Relaxed structures: Fm-3m TiN(100) on R-3c InF3(01-12)

10 cells of TiN(100) on 3 of InF3(01-12), with [011] along [01-1-1]; the film is strained by +1.9% and −4.0% in the plane and +0.5% along its normal. The learned potential PET-MAD placed the film on the substrate, for up to three pairs of terminations. DFT then relaxed up to 6 Å on each side of the interface, with the rest of the substrate held and the rest of the film rigid, and the same atoms of each slab alone.

The interface (90 F, 30 In, 60 N and 60 Ti atoms), relaxed in r2SCAN+rVV10:
240
Lattice="0 5.7461 0 -15.2481 0 0 0 0 44.8" pbc="T T F"
F -13.598 5.462 6.625
F -8.516 5.462 6.625
F -3.433 5.462 6.625
F -11.699 3.515 7.797
F -6.616 3.515 7.797
F -1.533 3.515 7.797
F -10.982 0.676 7.886
F -5.899 0.676 7.886
F -0.817 0.676 7.886
In -12.705 5.303 8.349
In -7.622 5.303 8.349
In -2.54 5.303 8.349
In -10.197 2.406 8.597
In -5.114 2.406 8.597
In -0.031 2.406 8.597
F -13.542 1.412 9.004
F -8.46 1.412 9.004
F -3.377 1.412 9.004
F -14.325 4.131 9.076
F -9.242 4.131 9.076
F -4.16 4.131 9.076
F -11.999 5.039 10.316
F -6.916 5.039 10.316
F -1.833 5.039 10.316
F -11.055 2.148 10.441
F -5.972 2.148 10.441
F -0.889 2.148 10.441
F -14.376 0.093 11.675
F -9.293 0.093 11.675
F -4.21 0.093 11.675
F -13.595 2.967 11.679
F -8.513 2.967 11.679
F -3.43 2.967 11.679
In -10.165 1.875 12.28
In -5.083 1.875 12.28
In 0 1.875 12.28
In -12.707 4.748 12.28
In -7.624 4.748 12.28
In -2.541 4.748 12.28
F -11.839 0.795 12.88
F -6.756 0.795 12.88
F -1.673 0.795 12.88
F -11.033 3.668 12.88
F -5.951 3.668 12.88
F -0.868 3.668 12.88
F -14.443 1.563 14.172
F -9.36 1.563 14.172
F -4.277 1.563 14.172
F -13.512 4.436 14.172
F -8.43 4.436 14.172
F -3.347 4.436 14.172
F -11.839 2.33 15.465
F -6.756 2.33 15.465
F -1.673 2.33 15.465
F -11.033 5.204 15.465
F -5.951 5.204 15.465
F -0.868 5.204 15.465
In -10.165 1.25 16.064
In -5.083 1.25 16.064
In 0 1.25 16.064
In -12.707 4.123 16.064
In -7.624 4.123 16.064
In -2.541 4.123 16.064
F -13.575 0.17 16.664
F -8.492 0.17 16.664
F -3.409 0.17 16.664
F -14.38 3.043 16.664
F -9.297 3.043 16.664
F -4.215 3.043 16.664
F -10.971 0.938 17.957
F -5.888 0.938 17.957
F -0.805 0.938 17.957
F -11.901 3.811 17.957
F -6.819 3.811 17.957
F -1.736 3.811 17.957
F -13.575 1.705 19.249
F -8.492 1.705 19.249
F -3.409 1.705 19.249
F -14.38 4.579 19.249
F -9.297 4.579 19.249
F -4.215 4.579 19.249
In -10.161 0.618 19.811
In -0.008 0.618 19.834
In -7.613 3.502 19.808
In -2.548 3.497 19.825
In -12.72 3.488 19.87
In -5.059 0.617 19.968
F -0.9 2.388 20.423
F -11.846 5.28 20.43
F -6.783 5.296 20.402
F -11.097 2.353 20.475
F -6.006 2.393 20.483
F -1.685 5.276 20.452
F -3.457 2.985 21.62
F -8.633 3.227 21.584
F -9.481 0.22 21.72
F -14.482 0.284 21.713
F -13.611 3.158 21.759
F -4.528 0.291 21.982
F -0.985 3.623 22.879
F -11.386 4.032 22.932
F -6.215 3.928 23.09
F -12.328 1.101 23.245
F -6.926 1.058 23.259
F -1.415 0.855 23.355
In -7.899 2.855 23.446
In -10.487 0.035 23.508
In -2.684 2.594 23.47
In -15.045 5.236 23.567
F -9.728 1.895 23.759
In -12.996 3.028 23.788
In -5.271 5.58 24.14
F -3.281 4.484 24.166
F -8.857 4.65 24.261
F -4.38 1.864 24.379
F -14.327 2.173 25.257
F -11.412 5.263 25.333
F -7.928 2.326 25.446
F -1.949 2.376 25.411
F -11.602 2.491 25.351
Ti -5.271 5.189 27.207
N -0.676 0.85 27.333
N -9.82 0.878 27.309
N -3.725 0.865 27.311
Ti -14.413 2.295 27.263
Ti -11.359 2.329 27.257
Ti -8.307 2.306 27.313
Ti -2.188 2.303 27.291
N -3.736 3.746 27.309
N -9.82 3.752 27.331
N -6.756 3.762 27.341
N -0.667 3.756 27.343
Ti -11.344 5.201 27.288
N -12.89 0.867 27.361
N -6.764 0.861 27.354
Ti -5.23 2.308 27.372
N -12.903 3.759 27.353
Ti -14.409 5.173 27.422
Ti -8.298 5.176 27.399
Ti -2.222 5.174 27.408
Ti -12.869 0.881 29.437
Ti -9.844 0.882 29.437
Ti -6.76 0.861 29.436
Ti -3.744 0.863 29.433
Ti -0.677 0.883 29.445
N -14.402 2.304 29.386
N -11.353 2.309 29.383
N -8.302 2.307 29.395
N -5.252 2.306 29.385
N -2.212 2.304 29.396
Ti -12.873 3.735 29.435
Ti -9.843 3.737 29.438
Ti -3.747 3.744 29.435
Ti -0.674 3.724 29.446
Ti -6.756 3.752 29.436
N -14.403 5.179 29.405
N -11.355 5.182 29.387
N -8.306 5.18 29.39
N -5.25 5.179 29.395
N -2.207 5.177 29.395
Ti -14.405 2.305 31.513
Ti -11.358 2.307 31.51
Ti -8.307 2.306 31.504
Ti -5.256 2.305 31.499
Ti -2.202 2.305 31.508
Ti -14.405 5.178 31.506
Ti -11.35 5.179 31.507
Ti -8.304 5.179 31.499
Ti -5.258 5.18 31.529
Ti -2.212 5.176 31.5
N -12.878 0.869 31.563
N -9.83 0.87 31.561
N -6.782 0.87 31.563
N -3.732 0.869 31.561
N -0.684 0.869 31.565
N -12.878 3.742 31.563
N -9.831 3.742 31.561
N -6.782 3.741 31.562
N -3.732 3.741 31.561
N -0.683 3.74 31.565
N -14.404 2.304 33.645
N -11.354 2.304 33.645
N -8.305 2.304 33.645
N -5.255 2.304 33.645
N -2.205 2.304 33.645
N -14.404 5.178 33.645
N -11.354 5.178 33.645
N -8.305 5.178 33.645
N -5.255 5.178 33.645
N -2.205 5.178 33.645
Ti -12.881 0.869 33.673
Ti -9.832 0.869 33.673
Ti -6.782 0.869 33.673
Ti -3.732 0.869 33.673
Ti -0.683 0.869 33.673
Ti -12.881 3.742 33.673
Ti -9.832 3.742 33.673
Ti -6.782 3.742 33.673
Ti -3.732 3.742 33.673
Ti -0.683 3.742 33.673
N -12.879 0.868 35.781
N -9.829 0.868 35.781
N -6.78 0.868 35.781
N -3.73 0.868 35.781
N -0.68 0.868 35.781
Ti -14.406 2.304 35.761
Ti -11.356 2.304 35.761
Ti -8.307 2.304 35.761
Ti -5.257 2.304 35.761
Ti -2.208 2.304 35.761
N -12.879 3.741 35.781
N -9.829 3.741 35.781
N -6.78 3.741 35.781
N -3.73 3.741 35.781
N -0.68 3.741 35.781
Ti -14.406 5.177 35.761
Ti -11.356 5.177 35.761
Ti -8.307 5.177 35.761
Ti -5.257 5.177 35.761
Ti -2.208 5.177 35.761
Ti -12.879 0.867 37.77
Ti -9.829 0.867 37.77
Ti -6.779 0.867 37.77
Ti -3.73 0.867 37.77
Ti -0.68 0.867 37.77
Ti -12.879 3.741 37.77
Ti -9.829 3.741 37.77
Ti -6.779 3.741 37.77
Ti -3.73 3.741 37.77
Ti -0.68 3.741 37.77
N -14.402 2.306 37.962
N -11.352 2.306 37.962
N -8.303 2.306 37.962
N -5.253 2.306 37.962
N -2.204 2.306 37.962
N -14.402 5.179 37.962
N -11.352 5.179 37.962
N -8.303 5.179 37.962
N -5.253 5.179 37.962
N -2.204 5.179 37.962

The strained slab of Fm-3m TiN(100) alone (60 N and 60 Ti atoms), relaxed in r2SCAN+rVV10:
120
Lattice="0 5.7461 0 -15.2481 0 0 0 0 24" pbc="T T F"
N -13.095 0.728 6.656
N -10.046 0.728 6.656
N -6.996 0.728 6.656
N -3.946 0.728 6.656
N -0.897 0.728 6.656
N -13.095 3.601 6.656
N -10.046 3.601 6.656
N -6.996 3.601 6.656
N -3.946 3.601 6.656
N -0.897 3.601 6.656
Ti -14.62 2.165 6.835
Ti -11.57 2.165 6.835
Ti -8.521 2.165 6.835
Ti -5.471 2.165 6.835
Ti -2.422 2.165 6.835
Ti -14.62 5.038 6.835
Ti -11.571 5.038 6.835
Ti -8.521 5.038 6.835
Ti -5.471 5.038 6.835
Ti -2.422 5.038 6.835
N -14.62 2.165 8.813
N -11.57 2.165 8.813
N -8.521 2.165 8.812
N -5.471 2.165 8.812
N -2.421 2.165 8.812
N -14.62 5.038 8.812
N -11.57 5.038 8.813
N -8.521 5.038 8.813
N -5.471 5.038 8.813
N -2.421 5.038 8.813
Ti -13.095 0.728 8.855
Ti -10.046 0.728 8.855
Ti -6.996 0.728 8.855
Ti -3.946 0.728 8.855
Ti -0.897 0.728 8.855
Ti -13.095 3.602 8.855
Ti -10.046 3.602 8.855
Ti -6.996 3.601 8.855
Ti -3.946 3.601 8.855
Ti -0.897 3.601 8.855
Ti -14.62 2.165 10.904
Ti -11.569 2.165 10.904
Ti -8.52 2.165 10.904
Ti -5.471 2.165 10.904
Ti -2.421 2.165 10.904
Ti -14.62 5.038 10.904
Ti -11.57 5.038 10.904
Ti -8.52 5.038 10.904
Ti -5.471 5.038 10.904
Ti -2.421 5.038 10.904
N -13.095 0.729 10.97
N -10.045 0.728 10.97
N -6.995 0.729 10.97
N -3.946 0.728 10.97
N -0.896 0.728 10.97
N -13.095 3.601 10.97
N -10.045 3.602 10.97
N -6.995 3.601 10.97
N -3.946 3.602 10.97
N -0.896 3.602 10.97
N -14.618 2.165 13.048
N -11.569 2.165 13.048
N -8.519 2.165 13.048
N -5.47 2.165 13.048
N -2.42 2.165 13.048
N -14.618 5.038 13.048
N -11.569 5.038 13.048
N -8.519 5.038 13.048
N -5.47 5.038 13.048
N -2.42 5.038 13.048
Ti -13.096 0.729 13.076
Ti -10.046 0.729 13.076
Ti -6.997 0.729 13.076
Ti -3.947 0.729 13.076
Ti -0.897 0.729 13.076
Ti -13.096 3.602 13.076
Ti -10.046 3.602 13.076
Ti -6.997 3.602 13.076
Ti -3.947 3.602 13.076
Ti -0.897 3.602 13.076
N -13.094 0.728 15.184
N -10.044 0.728 15.184
N -6.994 0.728 15.184
N -3.945 0.728 15.184
N -0.895 0.728 15.184
Ti -14.62 2.164 15.164
Ti -11.571 2.164 15.164
Ti -8.521 2.164 15.164
Ti -5.472 2.164 15.164
Ti -2.422 2.164 15.164
N -13.094 3.601 15.184
N -10.044 3.601 15.184
N -6.994 3.601 15.184
N -3.945 3.601 15.184
N -0.895 3.601 15.184
Ti -14.62 5.037 15.164
Ti -11.571 5.037 15.164
Ti -8.521 5.037 15.164
Ti -5.472 5.037 15.164
Ti -2.422 5.037 15.164
Ti -13.093 0.728 17.173
Ti -10.044 0.728 17.173
Ti -6.994 0.728 17.173
Ti -3.944 0.728 17.173
Ti -0.895 0.728 17.173
Ti -13.093 3.601 17.173
Ti -10.044 3.601 17.173
Ti -6.994 3.601 17.173
Ti -3.944 3.601 17.173
Ti -0.895 3.601 17.173
N -14.617 2.166 17.365
N -11.567 2.166 17.365
N -8.517 2.166 17.365
N -5.468 2.166 17.365
N -2.418 2.166 17.365
N -14.617 5.039 17.365
N -11.567 5.039 17.365
N -8.517 5.039 17.365
N -5.468 5.039 17.365
N -2.418 5.039 17.365
